Relaxed structures: amorphous SiO2/HfO2 with an oxide layer of 75% B and 25% Ac

Each slab has the added oxide between SiO2 below and HfO2 above. Learned potentials melted, quenched and relaxed it. DFT then relaxed only its middle, for up to 12 steps.

A slab (Ac2B6Hf24O108Si24), relaxed in r2SCAN:
164
Lattice="10.5 0 0 0 10.5 0 0 0 29" pbc="T T F"
O 0.076 7.246 5.149
O 2.615 6.814 5.325
O 3.907 4.44 5.73
O 7.717 6.801 5.678
O 5.443 2.107 5.816
O 1.752 9.341 5.791
O 6.523 4.466 5.867
Si 1.427 7.761 5.901
O 3.986 0.092 5.975
O 5.176 6.732 5.967
Si 9.23 7.217 6.078
Si 3.738 6.014 6.158
O 6.92 10.473 6.161
Si 5.208 3.607 6.293
O 9.103 8.836 6.264
Si 6.545 5.991 6.434
Si 5.449 0.635 6.495
Si 2.524 10.424 6.723
O 1.488 1.186 6.949
Si 8.323 10.082 6.932
O 9.348 0.839 7.134
O 9.539 5.99 7.122
O 10.342 3.313 7.163
O 1.266 7.563 7.517
Si 0.108 1.765 7.643
O 3.376 6.123 7.743
O 5.057 3.62 7.909
Si 10.142 4.735 7.943
O 5.37 0.556 8.114
O 6.45 5.825 8.085
O 2.964 9.984 8.242
O 7.96 9.428 8.358
Si 2.001 6.512 8.514
O 1.083 5.178 8.554
Si 5.653 4.68 8.972
Si 4.172 0.146 9.12
O 9.177 4.304 9.116
O 0.181 1.526 9.255
O 2.524 7.251 9.817
O 3.795 1.576 9.855
Si 7.992 9.428 9.945
O 6.826 4.172 10.006
O 4.563 5.136 10.095
O 9.435 8.74 10.31
O 7.906 0.465 10.441
Si 8.289 4.73 10.355
O 4.21 9.612 10.378
O 8.492 6.328 10.633
Si 0.679 1.144 10.758
O 1.578 10.276 10.801
O 6.86 8.697 10.881
O 1.669 2.34 11.245
O 0.562 6.746 11.226
Si 9.612 7.389 11.164
Si 3.262 2.02 11.341
Si 2.15 7.017 11.361
Si 3.013 9.805 11.504
O 8.911 4.013 11.652
Si 4.252 4.912 11.706
O 9.948 1.01 11.835
O 4.036 3.297 11.923
O 2.809 5.679 11.938
Si 8.35 0.783 11.963
O 2.614 8.36 12.165
O 3.437 0.685 12.313
O 7.463 2.005 12.495
Si 6.583 8.929 12.49
O 9.334 7.714 12.727
O 5.215 5.491 12.829
O 7.768 10.051 12.95
O 5.151 9.024 13.127
Si 9.158 4.333 13.185
B 8.316 6.999 13.243
O 7.093 7.56 13.296
O 0.204 4.324 13.487
O 8.46 5.727 13.686
B 7.4 2.357 13.818
O 8.13 3.471 14.148
B 1.289 4.328 14.376
O 6.701 1.669 14.746
O 1.802 3.109 14.694
O 9.469 1.069 14.831
Ac 5.099 6.879 14.76
O 1.713 5.535 14.881
O 2.143 0.317 15.336
Hf 7.922 0.117 15.503
Ac 4.281 1.372 15.794
Hf 0.509 2.008 15.837
O 6.088 4.439 15.945
O 7.292 6.888 15.875
O 1.779 8.48 15.915
O 9.539 6.53 15.951
B 8.497 7.478 15.953
O 8.798 8.8 15.959
B 1.491 9.832 16.017
Hf 8.154 4.786 16.104
O 6.074 9.886 16.089
O 9.755 3.552 16.158
Hf 0.987 6.682 16.363
O 0.472 10.351 16.829
B 5.178 4.371 17.006
O 1.689 2.404 17.377
O 4.57 5.542 17.411
O 4.825 3.139 17.502
O 8.168 0.472 17.555
O 1.336 5.386 17.823
O 8.093 5.094 17.941
O 4.659 0.518 18.031
O 0.267 7.808 18.113
Hf 9.656 9.474 18.142
Hf 6.225 9.659 18.137
O 5.364 7.994 18.391
O 8.029 8.305 18.606
Hf 1.478 3.412 19.001
O 10.062 2.775 19.332
Hf 4.472 6.489 19.267
O 2.905 7.749 19.346
Hf 4.949 1.971 19.373
O 6.777 2.799 19.389
Hf 8.106 6.417 19.37
Hf 8.409 1.732 19.476
Hf 1.298 6.671 19.468
O 3.063 2.503 19.697
O 9.704 10.476 19.802
O 6.472 0.231 19.861
O 2.763 5.199 19.88
O 6.322 5.705 19.91
O 9.927 5.716 19.931
O 1.165 1.389 21.531
O 4.656 1.389 21.53
O 8.162 1.385 21.528
O 1.169 6.637 21.512
O 4.652 6.637 21.513
O 8.162 6.631 21.51
O 1.164 4.107 21.723
O 4.664 4.108 21.724
O 8.163 4.102 21.714
O 1.167 9.361 21.713
O 4.662 9.362 21.714
O 8.164 9.357 21.707
Hf 2.913 5.224 22.002
Hf 6.414 5.219 21.997
Hf 9.914 5.218 21.997
Hf 2.914 10.48 22.011
Hf 6.414 10.475 22.006
Hf 9.915 10.474 22.006
Hf 1.163 2.638 23.118
Hf 4.663 2.638 23.117
Hf 8.164 2.635 23.114
Hf 1.166 7.884 23.098
Hf 4.662 7.886 23.099
Hf 8.164 7.883 23.093
O 2.913 1.342 23.493
O 6.414 1.339 23.483
O 9.913 1.337 23.486
O 2.914 3.787 23.537
O 6.417 3.784 23.536
O 9.91 3.783 23.535
O 2.912 6.592 23.477
O 6.412 6.59 23.464
O 9.915 6.587 23.465
O 2.914 9.034 23.53
O 6.416 9.03 23.525
O 9.912 9.028 23.523

A slab (Ac2B6Hf24O108Si24), relaxed in r2SCAN:
164
Lattice="10.5 0 0 0 10.5 0 0 0 29" pbc="T T F"
O 3.533 9.895 5.206
O 1.272 0.677 5.294
O 3.287 2.171 5.261
O 9.991 2.781 5.649
O 3.229 7.18 5.555
Si 2.821 0.724 5.809
O 2.45 4.68 5.772
O 5.011 3.895 5.949
O 9.232 0.253 5.998
Si 0.002 1.269 6.056
O 7.404 2.807 6.105
Si 3.462 3.5 6.168
Si 3.416 8.642 6.236
Si 2.376 6.126 6.466
Si 8.826 3.444 6.576
O 0.836 6.633 6.628
O 8.62 5.064 6.675
Si 6.089 3.212 6.953
O 1.993 8.897 7.032
O 7.237 9.408 7.123
O 4.726 8.61 7.169
Si 8.752 9.887 7.297
O 3.221 0.674 7.415
O 6.768 6.92 7.369
O 9.786 8.64 7.47
O 0.48 1.343 7.615
Si 0.744 7.982 7.559
O 5.498 1.942 7.775
O 3.233 3.182 7.768
Si 7.53 5.58 7.791
Si 6.188 8.374 7.787
O 6.457 4.384 8.004
O 3.021 6.167 7.981
O 9.069 2.975 8.118
Si 3.953 1.817 8.317
O 8.807 0.345 8.616
Si 9.789 1.639 8.675
O 8.305 5.937 9.142
O 1.102 7.571 9.093
Si 2.51 6.822 9.409
O 6.064 8.452 9.398
O 3.838 1.712 9.896
O 3.549 7.921 10.017
O 10.439 1.722 10.147
O 10.381 4.628 10.095
O 2.205 3.411 10.28
Si 9.031 5.482 10.495
Si 5.067 8.06 10.598
B 3.236 2.634 10.725
O 2.103 5.907 10.728
Si 1.229 4.495 10.946
O 0.59 9.748 11.123
O 8.002 4.446 11.26
O 5.359 6.639 11.326
Si 0.483 0.804 11.384
O 9.465 6.723 11.384
O 5.311 9.219 11.751
O 1.874 1.355 11.981
O 3.71 2.765 11.998
Ac 0.722 7.816 12.357
O 0.837 4.308 12.54
O 7.81 9.97 12.548
O 9.869 1.045 12.555
B 2.893 1.92 12.758
Si 7.7 4.354 12.836
Si 5.66 6.499 12.936
Si 6.467 9.165 12.895
O 6.301 5.055 13.241
O 6.848 7.618 13.189
O 7.609 2.829 13.412
Si 9.094 10.458 13.417
O 8.974 5.06 13.586
O 4.406 6.895 13.84
Si 10.396 4.34 13.913
O 3.134 1.678 14.014
O 9.963 9.28 14.122
O 5.943 9.69 14.386
O 9.93 2.963 14.643
O 1.733 7.3 14.627
O 8.615 0.738 14.78
Si 8.406 2.38 14.773
O 0.703 5.166 15.003
B 1.728 6.042 15.223
B 6.459 8.837 15.364
O 3.231 9.642 15.528
Hf 3.63 7.565 15.618
Ac 4.704 1.578 15.729
O 7.717 8.894 15.853
O 7.44 2.623 16.012
O 2.797 5.783 16.005
O 5.73 7.855 15.979
B 2.189 10.296 16.127
Hf 9.645 9.557 16.302
O 2.19 1.112 16.483
O 1.187 9.446 16.678
O 8.329 5.757 16.798
B 9.289 5.047 17.436
Hf 7.252 7.325 17.389
O 9.4 0.575 17.52
O 6.169 0.856 17.51
O 4.048 3.089 17.665
O 3.68 7.742 17.728
O 9.243 8.156 17.706
O 9.182 3.69 17.77
Hf 7.741 2.055 18.022
O 10.392 5.622 18.056
O 3.872 0.174 18.176
Hf 2.6 1.858 18.421
O 6.045 6.069 18.37
Hf 2.482 9.176 18.603
O 6.311 8.6 18.83
O 1.267 0.292 19.121
O 1.529 3.333 19.131
O 6.687 3.277 19.102
Hf 5.657 10.461 19.292
O 7.581 0.522 19.432
Hf 4.87 3.774 19.402
Hf 4.799 7.19 19.421
O 1.414 7.763 19.394
Hf 10.269 3.934 19.549
Hf 10.092 7.25 19.466
Hf 9.768 0.262 19.574
O 3.962 2.059 20.034
O 9.323 2.187 19.96
O 3.944 5.489 20.035
O 3.932 9.012 20.061
O 9.211 8.955 20.132
O 9.179 5.576 20.167
O 5.142 0.281 21.709
O 10.393 0.271 21.723
O 5.143 3.778 21.709
O 10.395 3.772 21.725
O 5.144 7.279 21.705
O 10.395 7.275 21.726
O 2.615 0.275 21.904
O 7.867 0.284 21.915
O 2.617 3.778 21.907
O 7.869 3.781 21.914
O 2.614 7.278 21.902
O 7.871 7.282 21.914
Hf 3.734 2.027 22.19
Hf 8.985 2.031 22.209
Hf 3.733 5.53 22.189
Hf 8.986 5.53 22.21
Hf 3.733 9.027 22.187
Hf 8.985 9.033 22.208
Hf 1.153 0.273 23.303
Hf 6.394 0.283 23.297
Hf 1.154 3.774 23.304
Hf 6.395 3.782 23.297
Hf 1.153 7.275 23.304
Hf 6.395 7.282 23.294
O 2.304 2.024 23.722
O 5.104 2.034 23.665
O 7.545 2.034 23.732
O 10.362 2.024 23.678
O 2.301 5.529 23.722
O 5.102 5.535 23.664
O 7.543 5.532 23.727
O 10.358 5.523 23.683
O 2.302 9.022 23.722
O 5.102 9.032 23.661
O 7.542 9.034 23.728
O 10.358 9.031 23.681

A slab (Ac2B6Hf24O108Si24), relaxed in r2SCAN:
164
Lattice="10.5 0 0 0 10.5 0 0 0 29" pbc="T T F"
O 6.418 1.572 5.332
O 4.098 6.416 5.333
O 6.151 4.342 5.357
O 1.29 6.825 5.377
O 8.534 3.008 5.505
O 9.166 7.465 5.477
O 7.341 9.453 5.638
O 0.769 2.7 5.904
Si 6.956 3.012 5.901
O 6.619 6.899 5.909
O 4.811 10.078 5.897
O 10.021 4.987 5.966
Si 5.498 5.743 5.965
Si 6.309 0.128 6.091
Si 10.364 6.546 6.107
Si 2.75 7.057 6.072
Si 7.791 7.989 6.191
Si 9.867 3.431 6.312
O 2.774 8.665 6.303
O 2.642 0.963 6.362
Si 3.431 10.082 6.725
Si 2.055 2.389 6.86
O 3.116 3.634 6.88
O 6.863 2.955 7.534
O 5.06 5.32 7.471
O 2.64 6.227 7.465
O 6.517 0.387 7.676
O 10.346 6.828 7.718
Si 3.524 4.917 7.824
O 8.091 8.083 7.799
O 9.66 3.035 7.887
O 3.594 10.123 8.332
O 1.585 2.335 8.418
Si 6.589 1.735 8.561
Si 9.029 7.041 8.638
O 8.13 5.674 8.812
O 5.039 2.084 9.081
Si 0.117 2.483 9.098
O 3.578 4.379 9.359
O 10.391 0.935 9.584
O 4.528 8.42 9.822
Si 3.434 9.637 9.844
O 7.507 1.574 9.862
Si 4.727 3.389 9.988
O 6.142 4.197 10.014
O 9.519 7.644 10.014
Si 7.112 5.447 10.082
O 1.801 9.467 10.062
O 0.018 3.437 10.418
O 6.208 6.737 10.438
Si 0.657 10.477 10.655
Si 5.819 8.226 10.79
O 7.31 9.049 10.765
Si 8.833 8.533 11.142
O 3.982 10.482 11.147
O 8.072 5.345 11.341
O 9.793 9.811 11.339
O 4.362 2.896 11.487
O 1.414 0.814 11.78
Si 10.357 3.769 12.03
Ac 7.791 1.125 12.105
O 5.287 8.776 12.234
B 4.669 10.028 12.26
O 10.328 5.371 12.361
O 8.826 7.669 12.486
O 8.951 3.127 12.577
Si 8.854 6.043 12.56
O 4.296 5.03 12.849
O 1.064 3.091 12.872
Si 4.794 3.486 12.951
O 6.409 3.174 13.068
Si 1.063 1.498 13.223
O 4.92 0.333 13.329
B 3.606 5.914 13.646
O 2.276 6.091 13.607
O 10.181 0.873 13.743
O 8.089 5.676 13.902
O 2.178 1.08 14.342
O 4.206 2.854 14.314
O 1.247 8.174 14.316
Hf 7.846 3.832 14.434
B 1.39 6.863 14.376
O 4.363 6.626 14.537
Hf 4.08 1.012 15.041
O 9.69 3.795 15.107
O 0.579 6.143 15.271
O 8.087 0.043 15.47
Ac 0.573 9.995 15.675
O 6.545 4.619 15.841
O 6.968 7.446 15.808
O 7.187 2.249 15.859
Si 0.254 4.706 15.877
O 3.155 9.819 15.98
O 5.457 9.835 16.017
Hf 5.436 6.318 16.059
O 1.554 3.794 16.249
B 7.632 1.029 16.269
B 4.297 9.188 16.325
Hf 7.349 9.043 16.762
O 4.609 1.858 17.017
O 4.295 7.989 17.068
O 9.344 8.685 17.169
O 9.903 1.541 17.354
Hf 5.985 3.316 17.36
O 10.078 4.801 17.403
O 4.626 4.922 17.384
O 7.386 0.66 17.635
O 2.036 1.174 17.775
Hf 0.899 2.806 17.825
O 1.558 8.885 18.303
O 7.628 3.248 18.557
O 7.172 5.973 18.618
O 6.74 8.312 18.553
Hf 3.64 1.512 18.84
Hf 8.763 1.477 18.929
B 6.386 7.06 18.9
Hf 3.354 8.313 18.914
Hf 10.238 8.467 18.858
Hf 8.856 4.934 18.973
O 2.367 3.331 19.114
Hf 3.535 4.918 19.056
O 2.491 6.526 19.076
O 4.288 10.164 19.344
O 4.939 3.153 19.366
O 5.09 6.8 19.444
O 10.034 3.138 19.479
O 9.964 6.593 19.51
O 9.847 10.295 19.534
O 3.566 1.43 21.121
O 8.816 1.43 21.124
O 3.566 4.932 21.121
O 8.816 4.931 21.123
O 3.567 8.43 21.12
O 8.816 8.428 21.123
O 0.843 1.427 21.323
O 6.095 1.429 21.319
O 0.844 4.927 21.321
O 6.095 4.928 21.318
O 0.844 8.428 21.32
O 6.094 8.43 21.317
Hf 4.983 3.18 21.604
Hf 10.232 3.176 21.609
Hf 4.982 6.679 21.603
Hf 10.231 6.677 21.608
Hf 4.983 10.18 21.605
Hf 10.233 10.175 21.608
Hf 2.319 1.427 22.708
Hf 7.568 1.428 22.709
Hf 2.319 4.926 22.708
Hf 7.569 4.928 22.708
Hf 2.32 8.426 22.707
Hf 7.567 8.428 22.707
O 1.174 3.177 23.136
O 3.614 3.179 23.076
O 6.423 3.18 23.132
O 8.864 3.18 23.082
O 1.175 6.677 23.133
O 3.616 6.679 23.079
O 6.424 6.679 23.13
O 8.865 6.679 23.083
O 1.174 10.176 23.133
O 3.616 10.179 23.077
O 6.423 10.18 23.13
O 8.865 10.178 23.081

A slab (Ac2B6Hf24O108Si24), relaxed in r2SCAN:
164
Lattice="10.5 0 0 0 10.5 0 0 0 29" pbc="T T F"
O 5.259 4.156 5.332
O 2.559 4.74 5.263
O 4.433 6.752 5.276
O 10.474 4.151 5.599
Si 4.066 5.213 5.71
O 2.59 8.597 5.709
O 5.955 1.586 5.817
O 5.133 9.379 5.772
O 7.864 3.404 6.01
O 10.284 9.016 5.987
Si 4.122 8.143 6.115
Si 6.244 3.152 6.197
Si 1.242 4.993 6.214
O 0.971 6.608 6.245
O 7.634 10.082 6.273
Si 6.064 0.06 6.431
Si 1.165 8.214 6.417
Si 9.262 3.897 6.674
Si 8.955 9.348 6.913
O 3.843 5.244 7.309
O 9.126 5.378 7.316
O 8.441 7.936 7.486
O 5.896 3.523 7.742
O 4.256 7.725 7.713
O 1.379 4.453 7.766
O 5.434 0.229 7.93
O 9.848 2.943 7.889
O 1.408 8.662 7.95
O 6.817 6.023 8.09
O 9.446 10.3 8.127
Si 8.358 6.497 8.166
Si 3.867 6.323 8.503
Si 6.134 4.733 8.804
Si 0.545 3.571 8.863
Si 5.86 0.55 9.415
O 7.413 0.958 9.391
O 2.643 6.896 9.416
Si 2.126 8.459 9.36
Si 8.775 0.094 9.55
O 4.831 5.489 9.491
O 1.343 2.356 9.585
O 8.992 6.591 9.631
O 3.261 9.607 9.698
O 4.913 1.789 9.842
O 10.475 4.515 10.036
O 6.9 4.169 10.126
O 8.376 9.226 10.317
O 5.626 9.776 10.448
O 1.036 8.729 10.528
O 9.627 0.964 10.633
Si 9.631 5.677 10.798
Si 4.12 9.814 11.108
Si 1.604 2.06 11.155
Si 4.508 2.142 11.371
O 3.018 2.794 11.514
B 7.929 9.146 11.61
O 1.587 0.52 11.696
Si 7.065 3.899 11.805
O 8.455 5.153 11.78
O 0.073 6.542 11.78
Si 1.59 9.389 11.903
O 4.293 0.665 12.023
Si 8.835 1.219 12.04
O 7.988 2.539 11.991
O 5.524 3.142 12.016
O 0.583 2.887 12.113
O 7.471 8.026 12.139
O 3.166 8.927 12.108
O 8.07 10.312 12.443
O 0.654 8.811 13.1
O 9.88 1.293 13.325
B 0.264 2.359 13.335
O 6.811 4.626 13.278
Si 0.252 7.162 13.281
Hf 7.439 6.49 13.406
O 5.447 6.93 13.67
O 1.428 6.374 14.002
O 9.33 7.248 14.08
Ac 2.831 4.571 14.342
O 0.826 2.867 14.434
Ac 9.108 9.996 15.178
Si 5.376 6.889 15.272
O 8.541 2.345 15.352
O 7.021 6.681 15.551
B 7.656 3.119 15.793
O 4.478 5.622 15.799
O 4.841 8.277 15.86
O 0.242 0.794 16.26
O 6.838 3.951 16.297
Hf 0.181 2.975 16.387
O 1.523 4.555 16.416
O 4.031 2.859 16.451
O 9.54 4.741 16.53
O 3.926 10.347 16.5
O 7.356 10.181 16.672
B 4.338 9.105 16.814
Hf 7.875 5.669 17.26
Hf 4.772 4.388 17.526
O 1.889 7.262 17.596
Hf 0.57 5.809 17.684
Hf 3.752 1.359 17.758
O 1.807 2.27 17.811
O 9.296 7.011 17.781
O 9.532 2.312 17.943
B 6.851 10.15 17.895
O 5.914 6.127 17.987
O 4.338 8.685 18.142
Hf 0.423 0.645 18.283
O 5.98 0.719 18.326
O 9.671 9.682 18.449
O 5.657 2.963 18.635
O 2.114 10.12 18.598
O 3.288 4.546 18.757
O 8.015 4.557 18.847
O 7.039 9.102 18.78
B 6.41 1.902 18.97
O 0.42 4.428 19.16
Hf 2.328 8.226 19.2
Hf 5.67 7.589 19.313
Hf 9.087 8.145 19.476
Hf 9.158 3.263 19.645
Hf 2.132 3.266 19.691
O 3.551 1.792 19.767
O 7.493 1.895 19.815
O 0.45 7.347 19.838
O 0.414 1.85 19.995
O 7.495 6.97 19.964
O 3.841 7.083 19.964
O 2.142 5.184 21.529
O 5.644 5.184 21.529
O 9.145 5.183 21.528
O 2.144 10.432 21.53
O 5.642 10.433 21.53
O 9.145 10.433 21.531
O 2.144 2.458 21.723
O 5.644 2.459 21.725
O 9.141 2.459 21.722
O 2.143 7.71 21.721
O 5.643 7.71 21.724
O 9.143 7.709 21.722
Hf 0.392 1.344 22.012
Hf 3.893 1.343 22.013
Hf 7.392 1.344 22.014
Hf 0.392 6.594 22.011
Hf 3.893 6.595 22.011
Hf 7.393 6.595 22.012
Hf 2.144 3.93 23.112
Hf 5.644 3.93 23.112
Hf 9.143 3.93 23.112
Hf 2.143 9.18 23.113
Hf 5.644 9.18 23.114
Hf 9.144 9.18 23.114
O 0.392 2.783 23.535
O 3.893 2.783 23.538
O 7.393 2.782 23.541
O 0.392 5.224 23.485
O 3.892 5.224 23.485
O 7.395 5.223 23.485
O 0.394 8.032 23.537
O 3.892 8.032 23.537
O 7.394 8.031 23.539
O 0.394 10.474 23.488
O 3.893 10.474 23.489
O 7.393 10.473 23.488

A slab (Ac2B6Hf24O108Si24), relaxed in r2SCAN:
164
Lattice="10.5 0 0 0 10.5 0 0 0 29" pbc="T T F"
O 8.712 0.802 5.274
O 3.571 0.845 5.441
O 0.924 1.578 5.388
O 3.072 6.178 5.429
O 9.361 3.34 5.516
O 2.744 3.464 5.529
O 8.337 8.736 5.715
O 6.132 10.405 5.672
O 0.664 5.128 5.837
Si 9.87 1.815 5.853
O 8.807 6.131 5.925
O 4.128 8.732 5.899
Si 2.43 1.911 5.958
Si 7.721 10.218 6.017
Si 2.249 4.91 6.078
Si 4.583 10.281 6.199
Si 9.651 4.77 6.259
Si 3.612 7.319 6.486
Si 8.448 7.494 6.755
O 4.711 6.505 7.364
O 7.008 7.413 7.449
O 9.931 1.533 7.457
O 2.352 7.602 7.495
O 2.51 1.845 7.585
O 7.852 10.403 7.63
O 2.392 4.998 7.703
O 4.439 0.126 7.801
O 9.295 4.494 7.832
O 9.434 7.773 8.033
O 7.606 2.42 8.126
O 6.715 4.896 8.214
Si 6.062 6.389 8.224
Si 8.604 1.15 8.311
Si 2.115 6.365 8.534
Si 3.667 1.329 8.603
Si 7.96 3.932 8.584
O 4.771 2.489 8.979
O 0.664 6.465 9.232
Si 10.059 7.607 9.539
O 5.81 6.895 9.723
O 2.998 0.495 9.783
O 3.075 6.325 9.844
O 8.873 0.896 9.87
O 8.426 3.996 10.091
O 0.289 8.875 10.363
Si 4.618 2.569 10.63
O 8.925 7.056 10.551
O 3.097 3.082 10.87
O 4.734 9.076 10.855
Si 5.425 7.615 11.108
Si 3.757 10.347 11.061
O 4.753 1.119 11.438
O 5.593 3.585 11.439
Si 8.818 1.025 11.487
Si 2.867 6.417 11.452
Si 8.601 3.9 11.668
Si 1.16 8.96 11.784
O 1.793 7.495 11.894
O 2.45 9.965 11.928
O 10.364 1.367 11.971
O 8.006 2.409 12.017
O 4.365 6.737 11.972
Si 8.176 6.865 11.986
O 6.774 7.666 11.971
O 10.161 3.755 12.136
O 2.291 5.119 12.196
O 7.99 5.267 12.242
O 8.125 10.381 12.299
B 0.32 2.577 12.374
Si 2.689 3.6 12.353
B 5.334 3.634 12.794
O 1.56 2.659 12.996
O 0.331 9.225 13.142
O 9.008 7.4 13.231
O 4.048 3.438 13.276
O 6.328 3.72 13.697
Si 9.787 8.477 14.126
Ac 7.14 0.965 14.272
O 4.62 0.502 14.936
B 6.193 4.413 14.932
O 6.476 5.737 14.895
O 8.866 9.5 14.958
O 0.048 7.533 15.256
O 2.72 4.736 15.444
O 8.75 2.266 15.521
O 3.263 7.858 15.812
Ac 3.451 2.619 15.969
O 5.78 3.696 15.978
O 6.781 7.815 15.993
B 6.743 6.467 16.055
Hf 3.699 9.751 16.098
O 2.079 0.33 16.382
B 10.296 6.931 16.451
O 7.029 0.206 16.587
Hf 2.696 6.189 16.637
B 8.809 2.379 16.831
Hf 8.105 9.036 16.841
O 0.601 5.924 16.936
O 7.036 5.809 17.201
O 9.385 7.318 17.404
O 9.939 2.332 17.681
O 7.643 2.581 17.664
O 4.252 5.487 17.769
O 4.679 10.039 17.82
O 9.805 9.987 17.804
Hf 0.962 0.729 18.082
O 5.039 2.513 18.122
Hf 6.228 4.28 18.12
O 2.334 2.204 18.316
Hf 6.383 0.858 18.368
O 7.363 9.326 18.748
O 2.04 6.809 18.769
Hf 0.093 6.346 19.041
O 2.045 9.887 19.09
O 7.606 4.237 19.53
Hf 8.973 2.884 19.555
Hf 3.853 9.629 19.641
Hf 3.646 2.836 19.672
Hf 3.659 5.986 19.677
Hf 9.054 9.849 19.694
O 7.816 1.105 19.771
O 10.265 4.555 19.913
O 10.4 0.957 20.028
O 2.519 4.404 19.966
O 5.068 4.418 19.997
O 4.627 7.85 20.043
O 10.142 8.015 20.045
O 4.87 0.873 20.082
O 3.812 2.686 21.744
O 9.067 2.704 21.743
O 3.818 6.175 21.749
O 9.07 6.204 21.742
O 3.811 9.698 21.753
O 9.064 9.693 21.751
O 1.089 2.697 21.945
O 6.341 2.695 21.931
O 1.097 6.198 21.942
O 6.343 6.191 21.933
O 6.336 9.696 21.947
O 1.09 9.694 21.957
Hf 5.22 0.946 22.233
Hf 10.477 0.947 22.235
Hf 5.221 4.441 22.227
Hf 10.477 4.45 22.229
Hf 5.229 7.941 22.231
Hf 10.477 7.944 22.24
Hf 2.561 2.693 23.332
Hf 7.805 2.699 23.323
Hf 2.56 6.189 23.334
Hf 7.811 6.195 23.323
Hf 2.562 9.693 23.341
Hf 7.808 9.697 23.331
O 3.851 0.946 23.709
O 9.097 0.953 23.697
O 3.85 4.433 23.703
O 9.098 4.454 23.694
O 3.853 7.937 23.697
O 9.1 7.946 23.707
O 1.41 0.947 23.766
O 6.658 0.952 23.756
O 1.407 4.447 23.761
O 6.656 4.446 23.753
O 1.412 7.939 23.771
O 6.662 7.942 23.755

A slab (Ac2B6Hf24O108Si24), relaxed in r2SCAN:
164
Lattice="10.5 0 0 0 10.5 0 0 0 29" pbc="T T F"
O 4.519 5.859 5.252
O 6.736 7.377 5.391
O 4.384 8.617 5.354
O 4.951 3.143 5.587
O 8.844 5.83 5.729
O 5.227 0.574 5.789
Si 5.155 7.275 5.775
O 8.979 3.137 5.928
O 2.621 10.382 6.041
O 0.638 4.596 6.186
Si 4.517 4.554 6.243
Si 8.043 7.101 6.326
Si 4.161 9.939 6.26
O 8.569 0.456 6.435
Si 9.541 4.578 6.445
O 9.036 8.365 6.388
O 1.422 2.11 6.496
Si 5.426 1.963 6.604
O 3.075 4.313 6.937
Si 8.461 1.982 6.95
Si 1.598 0.597 7.077
Si 1.624 3.633 7.05
O 6.899 2.22 7.169
Si 9.264 9.726 7.224
O 0.322 10.137 7.269
O 5.689 4.797 7.35
O 5.017 7.252 7.402
O 7.51 6.721 7.824
O 4.37 9.854 7.9
O 4.508 1.939 7.958
O 9.303 4.631 8.079
Si 6.006 6.187 8.122
O 9.339 2.092 8.332
O 2.257 0.732 8.555
O 1.1 3.578 8.603
Si 3.866 0.668 8.741
O 8.564 9.489 8.692
Si 10.008 3.449 8.964
O 5.878 6.191 9.7
O 1.182 5.94 9.759
B 8.643 8.744 9.836
O 9.549 7.731 9.998
O 4.468 0.613 10.211
O 9.712 3.678 10.554
Si 0.33 6.93 10.618
O 3.761 7.425 10.67
O 7.734 9.078 10.839
Si 4.866 6.261 10.958
Ac 2.182 4.026 11.117
O 4.267 4.838 11.204
O 1.253 8.127 11.255
O 2.58 1.739 11.591
Si 3.759 0.708 11.672
Si 2.796 8.2 11.698
Si 9.242 4.662 11.819
O 7.75 5.262 11.904
O 10.28 5.904 11.866
O 3.312 9.678 12.017
O 5.656 6.751 12.277
Si 8.008 9.113 12.45
O 9.514 9.655 12.646
O 4.897 1.087 12.806
O 0.047 1.268 12.863
Si 7.033 6.296 12.968
B 0.056 10.41 13.036
O 9.291 3.654 13.141
O 2.914 7.355 13.1
O 7.94 7.638 13.151
O 7.006 10.084 13.285
O 1.353 3.624 13.404
Si 0.103 2.705 13.606
O 1.092 9.703 13.639
Si 5.951 0.618 13.911
O 6.878 5.595 14.421
Si 3.268 7.547 14.631
O 6.598 1.885 14.748
B 1.655 9.797 14.862
O 10.073 2.319 15.134
O 5.099 0.019 15.236
O 4.819 7.573 15.173
O 2.834 6.071 15.313
O 2.59 8.87 15.303
O 0.511 6.395 15.402
Ac 7.87 3.854 15.55
B 1.552 5.528 15.612
O 1.347 0.318 15.717
O 5.128 3.857 15.715
Si 0.039 1.136 16.193
O 1.447 4.368 16.253
Hf 5.143 1.947 16.396
Hf 4.81 5.657 16.36
B 10.27 6.796 16.512
O 9.255 0.253 16.558
O 10.172 8.112 16.795
Hf 5.16 9.039 16.815
O 9.716 5.87 17.363
O 0.55 1.939 17.489
O 6.53 5.519 17.49
O 6.946 8.536 17.526
O 3.471 2.283 17.596
O 6.675 2.596 17.602
O 4.202 7.462 17.582
O 5.288 0.356 17.776
O 3.601 4.989 17.805
Hf 9.033 9.241 17.969
Hf 1.917 3.693 18.056
O 2.64 10.025 18.622
O 10.322 3.754 18.886
O 0.299 9.938 18.904
B 1.542 9.318 19.016
O 8.463 0.309 19.146
Hf 6.62 4.083 19.129
Hf 6.75 7.031 19.193
Hf 3.567 1.09 19.345
Hf 10.105 1.715 19.297
O 1.672 5.42 19.294
Hf 3.51 6.513 19.282
Hf 6.619 1.049 19.417
Hf 10.09 5.647 19.355
O 8.102 5.366 19.604
O 8.578 7.953 19.592
O 1.713 8.085 19.624
O 5.292 5.472 19.708
O 1.721 2.3 19.752
O 5.231 2.68 19.785
O 8.228 2.683 19.804
O 5.105 7.961 19.823
O 5.092 0.12 20.18
O 3.318 1.488 21.431
O 6.81 1.486 21.432
O 10.305 1.486 21.433
O 3.314 6.744 21.406
O 6.807 6.74 21.41
O 10.306 6.741 21.407
O 3.314 4.015 21.616
O 6.81 4.013 21.626
O 10.31 4.012 21.622
O 3.316 9.271 21.604
O 6.819 9.269 21.607
O 10.314 9.27 21.605
Hf 1.563 2.9 21.913
Hf 5.061 2.897 21.918
Hf 8.559 2.898 21.919
Hf 1.565 8.155 21.884
Hf 5.066 8.152 21.886
Hf 8.565 8.151 21.889
Hf 3.317 0.231 23.008
Hf 6.817 0.231 23.011
Hf 10.315 0.23 23.01
Hf 3.313 5.493 22.995
Hf 6.81 5.493 23.002
Hf 10.312 5.492 22.997
O 1.564 1.526 23.383
O 5.064 1.525 23.392
O 8.559 1.527 23.394
O 1.564 4.345 23.431
O 5.058 4.342 23.438
O 8.562 4.345 23.437
O 1.561 6.785 23.356
O 5.059 6.784 23.363
O 8.559 6.785 23.365
O 1.566 9.582 23.422
O 5.068 9.581 23.422
O 8.569 9.582 23.428
